Relaxed crystal structures

PbEu2SnTe4 (P4/mmm), relaxed in r2SCAN+rVV10:
{"group": "P4/mmm", "cell": {"a": 4.58, "c": 12.985}, "sites": [["Pb", "1a", 0, 0, 0], ["Eu", "2h", 0.5, 0.5, 0.2504], ["Sn", "1b", 0, 0, 0.5], ["Te", "1c", 0.5, 0.5, 0], ["Te", "1d", 0.5, 0.5, 0.5], ["Te", "2g", 0, 0, 0.253]]}

Eu3SnO (Pm-3m), relaxed in r2SCAN+rVV10:
{"group": "Pm-3m", "cell": {"a": 4.972}, "sites": [["Sn", "1a", 0, 0, 0], ["O", "1b", 0.5, 0.5, 0.5], ["Eu", "3c", 0, 0.5, 0.5]]}

EuSO4 (P4/n), relaxed in r2SCAN+rVV10:
{"group": "P4/n", "origin": 2, "cell": {"a": 5.971, "c": 4.165}, "sites": [["S", "2a", 0.25, 0.75, 0], ["Eu", "2c", 0.25, 0.25, 0.4265], ["O", "8g", 0.4202, 0.8576, 0.2078]]}
